Relaxed structures from a DFT study of Zn on Si's site in SiGe (F-43m)

They can include metastable forms and reference structures, such as a clean host or a free molecule. Learned potentials proposed many of the starting structures, and made any amorphous part.

A periodic cell (Ge128Si127Zn, charge -1, net moment 1 μB), relaxed in DD-r2SCAN (7.7% exact exchange):
256
Lattice="-11.077 11.077 11.077 11.077 -11.077 11.077 11.077 11.077 -11.077" pbc="T T T"
Ge 8.309 8.307 -8.306
Ge 13.848 8.304 -8.306
Si 6.925 9.692 -6.924
Si 6.921 15.229 -6.923
Ge 13.842 5.558 -5.518
Ge 5.539 8.306 -5.541
Ge 11.078 8.307 -5.536
Ge 8.318 11.078 -5.548
Ge 5.54 13.845 -5.538
Si 15.233 4.158 -4.154
Si 6.925 6.921 -4.155
Si 4.158 9.688 -4.153
Si 9.693 9.692 -4.155
Si 6.937 12.458 -4.168
Si 4.152 15.227 -4.151
Si 12.464 6.937 -4.139
Ge 2.767 2.77 -2.768
Ge 8.308 2.769 -2.772
Ge 5.539 5.537 -2.769
Ge 11.076 5.537 -2.772
Ge 8.309 8.307 -2.769
Ge 5.558 11.081 -2.788
Ge 2.781 13.835 -2.762
Ge 8.304 13.846 -2.768
Ge 5.537 16.613 -2.766
Si 4.147 1.385 -1.378
Si 1.385 4.157 -1.383
Si 6.925 4.152 -1.386
Si 12.462 4.153 -1.388
Si 4.156 6.924 -1.388
Si 9.694 6.921 -1.386
Si 1.418 9.678 -1.394
Si 6.922 9.69 -1.388
Si 4.167 12.427 -1.394
Si 9.688 12.461 -1.383
Si 1.394 15.223 -1.376
Si 6.915 15.224 -1.377
Si 4.152 17.997 -1.38
Si 1.382 20.768 -1.384
Ge 2.766 -0.001 0.004
Ge 8.308 0.001 -0.001
Ge 19.384 0 -0.001
Ge 0.001 2.772 0.002
Ge 5.537 2.771 0.001
Ge 11.078 2.768 -0.002
Ge 16.614 2.769 -0.002
Ge 2.768 5.545 0.001
Ge 8.31 5.536 0
Ge 13.844 5.537 -0.001
Ge 0.001 8.326 0.002
Ge 5.538 8.307 0.003
Ge 11.075 8.308 0.001
Ge 2.749 11.097 -0.035
Ge 8.301 11.078 0.001
Ge 5.519 13.844 0.002
Ge 2.781 16.608 0.011
Ge 0.003 19.382 0.003
Si 4.136 9.71 1.346
Si 4.153 -1.387 1.386
Si 9.698 -1.378 1.384
Si 15.229 -1.383 1.385
Si 1.385 1.385 1.386
Si 6.922 1.385 1.384
Si 12.462 1.384 1.384
Si 17.999 1.385 1.384
Si 15.224 4.147 1.384
Si -1.384 4.157 1.386
Si 4.153 4.158 1.384
Si 9.694 4.151 1.384
Si 1.382 6.933 1.383
Si 6.925 6.92 1.381
Si 12.461 6.923 1.384
Si -1.395 9.678 1.419
Si 9.688 9.693 1.384
Zn 1.418 12.428 1.419
Si 6.913 12.463 1.383
Si -1.377 15.223 1.395
Si 4.167 15.241 1.419
Si 1.386 17.993 1.387
Si -1.385 20.768 1.383
Ge -0.036 11.097 2.749
Ge 2.749 13.882 2.749
Ge 8.318 -2.759 2.769
Ge 13.845 -2.77 2.77
Ge 0.003 -0.001 2.767
Ge 5.538 0 2.769
Ge 11.08 0.003 2.771
Ge 16.615 0 2.77
Ge -2.769 2.77 2.768
Ge 2.769 2.772 2.77
Ge 8.307 2.77 2.77
Ge 13.843 2.766 2.77
Ge 0 5.545 2.769
Ge 5.534 5.546 2.77
Ge 11.075 5.539 2.77
Ge 16.605 5.528 2.769
Ge 2.757 8.338 2.758
Ge 8.3 8.312 2.77
Ge 5.508 11.088 2.758
Ge 11.073 11.077 2.77
Ge -2.763 13.835 2.781
Ge 8.301 13.845 2.769
Ge 0.01 16.608 2.782
Si -1.379 1.385 4.148
Si 4.142 6.939 4.143
Si 1.345 9.71 4.137
Si 6.907 9.704 4.143
Si 4.136 12.501 4.137
Si 4.158 -4.155 4.159
Si 9.693 -4.152 4.154
Si 1.385 -1.387 4.154
Si 6.925 -1.383 4.155
Si 12.462 -1.384 4.156
Si 4.152 1.384 4.153
Si 9.692 1.386 4.156
Si 15.23 1.383 4.156
Si 1.383 4.158 4.154
Si 6.92 4.157 4.153
Si 12.46 4.154 4.155
Si -1.389 6.924 4.157
Si 9.689 6.925 4.153
Si 15.229 6.921 4.155
Si -4.154 9.688 4.159
Si -1.395 12.427 4.168
Si 9.688 12.462 4.154
Si -4.151 15.227 4.153
Si 1.418 15.241 4.168
Si -1.381 17.997 4.153
Ge 8.309 -5.538 5.54
Ge 5.539 -2.767 5.54
Ge 11.078 -2.771 5.539
Ge 2.768 0 5.539
Ge 8.309 -0.001 5.54
Ge 13.848 -0.002 5.543
Ge 0 2.771 5.538
Ge 5.536 2.771 5.537
Ge 11.08 2.766 5.541
Ge -2.77 5.537 5.54
Ge 2.769 5.546 5.535
Ge 8.307 5.538 5.541
Ge 13.847 5.536 5.54
Ge -5.541 8.306 5.54
Ge 0.002 8.307 5.539
Ge 5.532 8.314 5.533
Ge 11.075 8.31 5.537
Ge 2.757 11.088 5.509
Ge 8.3 11.077 5.535
Ge -5.539 13.845 5.541
Ge 0.001 13.844 5.52
Ge 5.538 13.843 5.539
Ge -2.767 16.613 5.538
Ge -2.789 11.081 5.559
Si 9.693 -6.922 6.926
Si 6.925 -4.152 6.926
Si 12.464 -4.168 6.909
Si 4.154 -1.383 6.926
Si 9.696 -1.383 6.926
Si 1.384 1.385 6.923
Si 6.92 1.382 6.921
Si 12.463 1.382 6.931
Si 9.696 4.15 6.929
Si -1.387 4.152 6.926
Si 4.153 4.157 6.921
Si -4.156 6.921 6.926
Si 1.38 6.92 6.926
Si 6.92 6.926 6.921
Si 12.464 6.926 6.921
Si -6.925 9.692 6.926
Si -1.389 9.69 6.923
Si 4.142 9.704 6.908
Si 9.689 9.693 6.921
Si -4.168 12.458 6.938
Si 1.382 12.463 6.914
Si 6.925 12.466 6.926
Si -6.924 15.229 6.922
Si -1.378 15.224 6.916
Ge 8.31 -8.308 8.311
Ge 5.539 -5.538 8.31
Ge 11.076 -5.536 8.309
Ge 2.768 -2.759 8.319
Ge 8.31 -2.769 8.311
Ge 13.842 -2.789 8.289
Ge -0.002 0.001 8.309
Ge 5.539 -0.001 8.31
Ge 11.087 -0.012 8.315
Ge 2.769 2.77 8.307
Ge 8.306 2.763 8.307
Ge -0.001 5.536 8.311
Ge 5.54 5.538 8.308
Ge 11.083 5.539 8.307
Ge -8.307 8.307 8.31
Ge -2.77 8.307 8.31
Ge 2.769 8.312 8.3
Ge 8.308 8.306 8.308
Ge -5.549 11.078 8.319
Ge 0 11.078 8.302
Ge 5.534 11.077 8.3
Ge 2.768 13.845 8.302
Si 9.694 -9.691 9.695
Si 6.925 -6.922 9.694
Si 4.153 -4.152 9.694
Si 9.699 -4.146 9.7
Si 1.383 -1.378 9.699
Si 6.926 -1.383 9.697
Si 4.155 1.386 9.693
Si 9.7 1.375 9.701
Si 6.928 4.15 9.697
Si 1.383 4.151 9.695
Si -1.387 6.921 9.694
Si 4.153 6.925 9.69
Si 9.696 6.917 9.697
Si -4.156 9.692 9.694
Si 1.383 9.693 9.689
Si 6.92 9.693 9.69
Si -1.384 12.46 9.689
Si 4.153 12.462 9.689
Ge 8.308 -5.536 11.077
Ge 5.538 -2.771 11.078
Ge 2.77 0.003 11.081
Ge 8.314 -0.012 11.088
Ge -0.003 2.768 11.079
Ge 5.541 2.766 11.08
Ge 11.053 2.792 11.054
Ge -2.773 5.537 11.077
Ge 2.769 5.539 11.076
Ge 8.307 5.539 11.084
Ge -5.537 8.307 11.078
Ge 0 8.308 11.076
Ge 5.536 8.31 11.076
Ge 2.769 11.077 11.074
Si 6.909 -4.168 12.465
Si 4.156 -1.384 12.463
Si 1.383 1.384 12.463
Si 6.93 1.383 12.464
Si -1.389 4.153 12.463
Si 4.155 4.154 12.46
Si -4.14 6.937 12.465
Si 1.384 6.923 12.461
Si 6.92 6.926 12.464
Ge 2.769 -2.77 13.846
Ge 8.288 -2.789 13.843
Ge 5.542 -0.002 13.848
Ge 2.77 2.766 13.844
Ge -0.002 5.537 13.845
Ge 5.539 5.536 13.848
Ge -5.519 5.558 13.843
Si 1.385 -1.383 15.23
Si 4.156 1.383 15.231
Si 1.383 4.147 15.225
Si -4.155 4.158 15.234
Si 4.154 6.921 15.23
Ge 2.769 0 16.616
Ge -0.002 2.769 16.615
Ge 2.768 5.528 16.606
Si 1.384 1.385 18
Ge -0.002 0 19.384

A periodic cell (Ge128Si127Zn, charge -2), relaxed in DD-r2SCAN (7.7% exact exchange):
256
Lattice="-11.077 11.077 11.077 11.077 -11.077 11.077 11.077 11.077 -11.077" pbc="T T T"
Si 6.926 9.689 -6.925
Si 12.463 9.688 -6.924
Si 6.919 15.229 -6.92
Ge 13.837 5.549 -5.528
Ge 5.538 8.308 -5.538
Ge 11.076 8.303 -5.54
Ge 8.316 11.078 -5.546
Ge 5.536 13.847 -5.533
Si 15.234 4.157 -4.158
Si 6.927 6.919 -4.158
Si 9.694 9.689 -4.157
Si 6.933 12.456 -4.164
Si 12.466 6.933 -4.143
Si 4.157 9.689 -4.149
Si 4.143 15.221 -4.141
Ge 2.768 2.771 -2.768
Ge 5.538 5.538 -2.769
Ge 11.076 5.537 -2.774
Ge 8.307 8.308 -2.769
Ge 5.548 11.086 -2.779
Ge 8.302 13.847 -2.767
Ge 5.534 16.611 -2.765
Ge 2.769 19.38 -2.767
Ge 2.764 13.842 -2.743
Si 4.147 1.384 -1.378
Si 1.386 4.159 -1.383
Si 6.926 4.152 -1.387
Si 12.463 4.153 -1.389
Si 4.157 6.927 -1.387
Si 9.694 6.92 -1.387
Si 1.423 9.697 -1.38
Si 6.918 9.689 -1.387
Si 4.149 12.423 -1.38
Si 9.687 12.46 -1.383
Si 6.91 15.221 -1.374
Si 4.143 17.988 -1.374
Si 1.382 20.765 -1.383
Ge 2.766 -0.003 0.003
Ge 8.308 0 -0.001
Ge 13.843 0.003 -0.003
Ge 19.385 -0.002 0.001
Ge 0.002 2.772 0.003
Ge 5.538 2.771 0.001
Ge 11.079 2.766 -0.003
Ge 16.615 2.769 -0.001
Ge 2.768 5.547 0.001
Ge 8.316 5.53 0.001
Ge 13.845 5.538 -0.001
Ge 0.004 8.333 0.005
Ge 5.548 8.297 0.01
Ge 11.075 8.308 0.001
Ge 2.758 11.088 0.011
Ge 8.298 11.078 0.001
Ge 0.01 13.835 0.011
Ge 5.512 13.842 0.005
Ge 2.764 16.59 0.005
Ge 0 19.376 0.001
Si 4.149 9.697 1.346
Si 9.698 -1.379 1.386
Si 15.225 -1.379 1.384
Si 1.384 1.385 1.385
Si 6.923 1.385 1.385
Si 12.461 1.385 1.385
Si 18 1.385 1.385
Si 9.698 4.148 1.384
Si 15.225 4.148 1.386
Si -1.384 4.159 1.387
Si 4.152 4.159 1.383
Si 1.384 6.938 1.385
Si 6.933 6.913 1.38
Si 12.461 6.923 1.385
Si -1.381 9.697 1.424
Si 9.687 9.694 1.383
Zn 1.384 12.462 1.385
Si 6.908 12.462 1.385
Si 4.149 15.226 1.424
Si 1.384 17.985 1.385
Si -1.384 20.765 1.383
Ge 8.316 -2.761 2.769
Ge 13.845 -2.769 2.771
Ge 0.002 -0.003 2.767
Ge 5.538 -0.002 2.769
Ge 11.079 0.003 2.773
Ge 16.615 0 2.771
Ge -2.769 2.771 2.769
Ge 2.766 2.772 2.767
Ge 8.308 2.769 2.771
Ge 13.843 2.766 2.773
Ge 0 5.547 2.769
Ge 5.536 5.544 2.77
Ge 11.077 5.538 2.771
Ge 16.607 5.53 2.769
Ge 2.764 8.334 2.765
Ge 8.302 8.31 2.77
Ge 0.01 11.088 2.759
Ge 5.512 11.081 2.765
Ge -2.744 13.842 2.765
Ge 2.758 13.835 2.759
Ge 8.298 13.845 2.769
Ge 0.004 16.59 2.765
Ge -2.768 19.38 2.77
Ge 2.768 19.376 2.769
Si -1.379 1.384 4.148
Si 4.147 1.385 4.148
Si 4.143 6.936 4.144
Si 1.345 9.697 4.15
Si 6.91 9.703 4.144
Si -1.381 12.423 4.15
Si 4.149 12.501 4.15
Si -4.142 15.221 4.144
Si 1.423 15.226 4.15
Si -1.375 17.987 4.144
Si 4.157 -4.158 4.157
Si 9.694 -4.15 4.157
Si 6.926 -1.382 4.157
Si 12.463 -1.383 4.159
Si 9.693 1.387 4.159
Si 15.229 1.383 4.159
Si 1.382 4.159 4.153
Si 6.919 4.157 4.152
Si 12.459 4.153 4.159
Si -1.388 6.927 4.157
Si 9.689 6.927 4.152
Si 15.228 6.92 4.157
Si -4.15 9.689 4.157
Si 9.687 12.464 4.153
Ge 8.307 -5.538 5.539
Ge 5.538 -2.769 5.539
Ge 11.076 -2.767 5.544
Ge 2.768 -0.002 5.538
Ge 8.309 0 5.544
Ge 13.845 0.001 5.548
Ge 0 2.771 5.538
Ge 5.53 2.769 5.53
Ge 11.078 2.768 5.548
Ge -2.77 5.538 5.539
Ge 2.769 5.544 5.537
Ge 8.307 5.539 5.539
Ge 13.846 5.537 5.544
Ge -5.539 8.308 5.539
Ge 0.009 8.297 5.549
Ge 5.534 8.312 5.535
Ge 11.077 8.316 5.53
Ge -2.78 11.086 5.549
Ge 2.764 11.081 5.513
Ge 8.302 11.077 5.537
Ge -5.534 13.847 5.537
Ge 0.004 13.842 5.513
Ge 5.548 13.837 5.549
Ge -2.766 16.611 5.535
Si 9.694 -6.92 6.927
Si 12.466 -4.164 6.913
Si 6.927 -4.15 6.928
Si 4.156 -1.382 6.927
Si 9.702 -1.374 6.936
Si 1.384 1.385 6.923
Si 6.912 1.39 6.913
Si 12.461 1.385 6.938
Si -1.388 4.152 6.927
Si 4.151 4.157 6.92
Si 9.689 4.157 6.928
Si -4.158 6.919 6.927
Si 1.379 6.913 6.934
Si 6.919 6.927 6.92
Si 12.456 6.933 6.913
Si -6.926 9.689 6.927
Si -1.388 9.689 6.919
Si 4.143 9.703 6.911
Si 9.689 9.695 6.92
Si -4.165 12.456 6.934
Si 1.384 12.462 6.909
Si 6.933 12.467 6.934
Si -6.921 15.229 6.92
Si -1.375 15.221 6.911
Ge 8.316 -8.308 8.316
Ge 5.538 -5.538 8.308
Ge 11.076 -5.533 8.31
Ge 2.768 -2.761 8.316
Ge 8.311 -2.765 8.312
Ge 13.837 -2.78 8.298
Ge -0.002 0 8.309
Ge 5.543 0 8.31
Ge 11.081 0.004 8.334
Ge 2.77 2.769 8.309
Ge 8.297 2.76 8.298
Ge 0 5.53 8.316
Ge 5.538 5.539 8.308
Ge 11.086 5.549 8.298
Ge -2.77 8.308 8.308
Ge 2.769 8.31 8.303
Ge 8.307 8.308 8.308
Ge -5.547 11.078 8.316
Ge 0 11.078 8.299
Ge 5.536 11.077 8.303
Ge -2.768 13.847 8.303
Ge 2.768 13.845 8.299
Si 9.698 -9.692 9.699
Si 6.926 -6.92 9.695
Si 4.156 -4.15 9.695
Si 9.702 -4.141 9.703
Si 1.385 -1.379 9.699
Si 6.935 -1.374 9.703
Si 4.158 1.387 9.694
Si 9.696 1.424 9.697
Si 1.384 4.148 9.699
Si 12.422 4.149 9.697
Si 6.927 4.157 9.69
Si -1.388 6.92 9.695
Si 4.151 6.927 9.69
Si 9.689 6.919 9.69
Si -4.158 9.689 9.695
Si 1.382 9.694 9.688
Si 6.919 9.695 9.69
Si -1.384 12.46 9.688
Si 4.152 12.464 9.688
Ge 8.309 -5.533 11.077
Ge 5.543 -2.767 11.077
Ge 2.772 0.003 11.08
Ge 8.333 0.004 11.082
Ge -0.003 2.766 11.08
Ge 5.547 2.768 11.078
Ge -2.775 5.537 11.077
Ge 2.77 5.538 11.078
Ge 8.297 5.549 11.086
Ge -5.541 8.303 11.077
Ge 0 8.308 11.076
Ge 5.53 8.316 11.078
Si 9.696 4.149 12.423
Si 6.913 -4.164 12.467
Si 4.158 -1.383 12.464
Si 1.384 1.385 12.462
Si 6.938 1.385 12.462
Si -1.39 4.153 12.464
Si 4.158 4.153 12.46
Si -4.144 6.933 12.467
Si 1.384 6.923 12.462
Si 6.913 6.933 12.457
Si -6.925 9.688 12.464
Ge 2.77 -2.769 13.846
Ge 8.297 -2.78 13.838
Ge -0.003 0.003 13.844
Ge 5.547 0.001 13.846
Ge 2.772 2.766 13.844
Ge -5.529 5.549 13.838
Ge -0.002 5.538 13.846
Ge 5.543 5.537 13.847
Si 1.384 -1.379 15.225
Si 4.158 1.383 15.23
Si 1.385 4.148 15.225
Si -4.159 4.157 15.234
Si 4.156 6.92 15.229
Ge 2.77 0 16.615
Ge -0.002 2.769 16.615
Ge 2.768 5.53 16.608
Si 1.384 1.385 18.001
Ge 0 -0.002 19.386

A periodic cell (Ge128Si127Zn, net moment 2 μB), relaxed in r2SCAN:
256
Lattice="-11.0935 11.0935 11.0935 11.0935 -11.0935 11.0935 11.0935 11.0935 -11.0935" pbc="T T T"
Si 9.706 9.706 -9.707
Si 6.934 9.706 -6.934
Ge 13.868 5.565 -5.528
Ge 5.547 8.319 -5.548
Ge 11.095 8.317 -5.547
Ge 8.322 11.092 -5.548
Ge 5.545 13.866 -5.545
Si 4.158 4.16 -4.161
Si 15.259 4.166 -4.156
Si 6.934 6.933 -4.16
Si 4.158 9.707 -4.158
Si 9.707 9.707 -4.16
Si 6.935 12.482 -4.162
Si 4.158 15.252 -4.157
Si 12.483 6.947 -4.146
Ge 2.772 2.773 -2.773
Ge 13.868 2.775 -2.776
Ge 5.547 5.545 -2.774
Ge 11.095 5.547 -2.776
Ge 8.321 8.319 -2.774
Ge 5.548 11.094 -2.776
Ge 2.769 13.863 -2.767
Ge 8.316 13.867 -2.769
Ge 5.543 16.637 -2.769
Ge 2.773 19.41 -2.769
Si 4.158 1.388 -1.385
Si 9.706 1.386 -1.387
Si 15.253 1.387 -1.388
Si 1.387 4.161 -1.386
Si 6.934 4.16 -1.387
Si 12.48 4.16 -1.388
Si 4.158 6.935 -1.386
Si 9.707 6.933 -1.386
Si 6.931 9.709 -1.384
Si 4.151 12.472 -1.375
Si 1.378 15.245 -1.375
Si 6.926 15.249 -1.379
Si 4.155 18.02 -1.379
Ge 2.773 -0.002 0.001
Ge 8.32 0 0
Ge 13.866 0.001 -0.002
Ge 19.414 0 0.001
Ge 0.002 2.774 0.003
Ge 5.547 2.773 0
Ge 11.094 2.773 -0.002
Ge 16.639 2.772 0
Ge 2.772 5.547 0.001
Ge 8.322 5.545 -0.002
Ge 13.865 5.546 0
Ge 5.548 8.318 0.001
Ge 11.093 8.321 0.001
Ge 2.754 11.066 -0.027
Ge 8.317 11.096 0.003
Ge 5.529 13.869 0.014
Ge 2.775 16.624 0.014
Ge 0.002 19.412 0.003
Si 4.159 -1.388 1.388
Si 9.712 -1.381 1.387
Si 15.252 -1.386 1.388
Si 1.387 1.387 1.387
Si 6.933 1.386 1.387
Si 12.48 1.387 1.387
Si 18.026 1.387 1.386
Si -1.387 4.161 1.388
Si 4.16 4.16 1.386
Si 9.707 4.159 1.388
Si 15.249 4.156 1.385
Si 1.384 6.937 1.385
Si 6.935 6.931 1.389
Si 12.479 6.933 1.386
Si 4.151 9.719 1.378
Si 9.705 9.707 1.386
Zn 1.41 12.504 1.41
Si 6.928 12.482 1.389
Si -1.375 15.245 1.379
Si 4.169 15.263 1.429
Si 1.388 18.022 1.389
Ge 2.775 -2.777 2.776
Ge 8.328 -2.765 2.774
Ge 13.866 -2.774 2.773
Ge 0 -0.002 2.774
Ge 5.546 -0.001 2.772
Ge 11.096 0.003 2.774
Ge 16.64 0 2.773
Ge -2.774 2.773 2.773
Ge 2.771 2.774 2.772
Ge 8.319 2.773 2.773
Ge 13.865 2.772 2.774
Ge 0 5.547 2.773
Ge 5.545 5.548 2.773
Ge 11.093 5.548 2.773
Ge 16.632 5.539 2.774
Ge 2.77 8.327 2.77
Ge 8.316 8.324 2.774
Ge -0.028 11.066 2.758
Ge 5.529 11.107 2.776
Ge -2.767 13.864 2.77
Ge 2.773 13.868 2.776
Ge 0.013 16.624 2.776
Ge -2.77 19.41 2.774
Si 4.165 -4.157 4.166
Si 9.708 -4.159 4.159
Si 15.252 -4.161 4.16
Si 1.387 -1.388 4.16
Si 6.934 -1.385 4.159
Si 12.48 -1.387 4.161
Si -1.386 1.388 4.159
Si 4.155 1.385 4.156
Si 9.706 1.387 4.161
Si 15.253 1.386 4.161
Si -4.161 4.16 4.159
Si 1.385 4.16 4.161
Si 6.932 4.159 4.16
Si 12.479 4.16 4.161
Si -1.387 6.935 4.159
Si 4.158 6.936 4.158
Si 9.706 6.935 4.16
Si -4.159 9.707 4.158
Si 1.378 9.718 4.152
Si 6.926 9.714 4.156
Si -1.376 12.472 4.152
Si 4.17 12.522 4.171
Si -4.158 15.252 4.158
Si 1.428 15.264 4.171
Si -1.38 18.02 4.156
Ge 8.324 -5.545 5.549
Ge 5.548 -2.769 5.549
Ge 11.093 -2.775 5.544
Ge 2.772 -0.001 5.547
Ge 8.318 0 5.544
Ge 13.866 0.001 5.547
Ge -0.001 2.773 5.548
Ge 5.538 2.774 5.539
Ge 11.093 2.773 5.547
Ge -2.775 5.545 5.548
Ge 2.772 5.548 5.546
Ge 8.318 5.548 5.545
Ge 13.866 5.546 5.548
Ge -5.549 8.319 5.548
Ge 0 8.317 5.55
Ge 5.543 8.324 5.544
Ge 11.091 8.323 5.545
Ge -2.776 11.094 5.549
Ge 2.776 11.107 5.531
Ge 8.316 11.095 5.547
Ge -5.546 13.866 5.546
Ge 0.013 13.87 5.531
Ge -2.77 16.637 5.544
Ge 5.564 13.868 5.565
Si 9.708 -6.934 6.935
Si 6.934 -4.159 6.935
Si 12.477 -4.172 6.921
Si 4.159 -1.385 6.935
Si 9.705 -1.388 6.931
Si 1.386 1.386 6.934
Si 6.921 1.384 6.922
Si 12.478 1.385 6.937
Si -1.388 4.159 6.935
Si 4.159 4.159 6.933
Si 9.706 4.158 6.935
Si -4.161 6.933 6.935
Si 1.388 6.931 6.937
Si 6.933 6.934 6.933
Si 12.482 6.936 6.931
Si -6.934 9.706 6.935
Si -1.385 9.709 6.933
Si 4.156 9.714 6.927
Si 9.706 9.708 6.933
Si -4.163 12.482 6.936
Si 1.388 12.482 6.93
Si 6.946 12.484 6.947
Si -1.38 15.25 6.928
Ge 8.329 -8.32 8.33
Ge 5.548 -5.545 8.325
Ge 11.093 -5.549 8.319
Ge 2.773 -2.764 8.33
Ge 8.319 -2.774 8.32
Ge 13.864 -2.792 8.301
Ge 0 0 8.321
Ge 5.544 0 8.319
Ge 11.088 -0.005 8.318
Ge 2.772 2.773 8.32
Ge 8.301 2.771 8.301
Ge -0.003 5.545 8.323
Ge 5.545 5.548 8.319
Ge 11.093 5.549 8.318
Ge -2.775 8.319 8.322
Ge 2.773 8.324 8.317
Ge 8.319 8.321 8.32
Ge -5.549 11.092 8.323
Ge 0.002 11.096 8.319
Ge 5.546 11.095 8.317
Ge -2.77 13.867 8.317
Si 9.712 -9.707 9.713
Si 6.934 -6.934 9.709
Si 4.159 -4.159 9.709
Si 9.705 -4.163 9.706
Si 1.386 -1.381 9.713
Si 6.93 -1.388 9.706
Si 12.486 -1.401 9.692
Si -1.388 1.386 9.707
Si 4.16 1.387 9.707
Si 9.692 1.392 9.693
Si 1.387 4.159 9.708
Si 6.935 4.158 9.707
Si -1.387 6.933 9.708
Si 4.159 6.935 9.707
Si 9.709 6.932 9.709
Si -9.708 9.706 9.707
Si -4.161 9.707 9.708
Si 1.385 9.707 9.707
Si 6.932 9.708 9.707
Ge 8.318 -5.549 11.094
Ge 5.544 -2.774 11.094
Ge 11.088 -2.775 11.089
Ge 2.773 0.003 11.097
Ge 8.318 -0.004 11.089
Ge -0.003 2.773 11.094
Ge 5.546 2.773 11.094
Ge 11.066 2.756 11.066
Ge -2.777 5.546 11.096
Ge 2.772 5.547 11.094
Ge 8.317 5.549 11.094
Ge -5.548 8.317 11.096
Ge 0 8.321 11.094
Ge 5.544 8.322 11.092
Si 6.921 -4.172 12.478
Si 4.16 -1.386 12.481
Si 9.693 -1.4 12.486
Si 1.386 1.387 12.481
Si 6.937 1.385 12.479
Si -1.389 4.16 12.481
Si 4.16 4.16 12.48
Si -4.148 6.946 12.484
Si 1.386 6.933 12.48
Si 6.931 6.936 12.483
Ge 2.772 -2.773 13.867
Ge 8.301 -2.792 13.865
Ge -0.003 0.001 13.867
Ge 5.546 0.001 13.867
Ge -2.777 2.775 13.869
Ge 2.773 2.772 13.866
Ge -0.001 5.546 13.866
Ge 5.547 5.546 13.867
Ge -5.53 5.564 13.869
Si 1.384 4.155 15.249
Si 4.159 -4.161 15.253
Si 1.387 -1.385 15.252
Si -1.389 1.387 15.254
Si 4.16 1.386 15.254
Si -4.157 4.166 15.26
Ge 2.772 0 16.641
Ge -0.001 2.772 16.64
Ge 2.773 5.538 16.632
Si 1.386 1.387 18.027
Ge 0 0 19.414
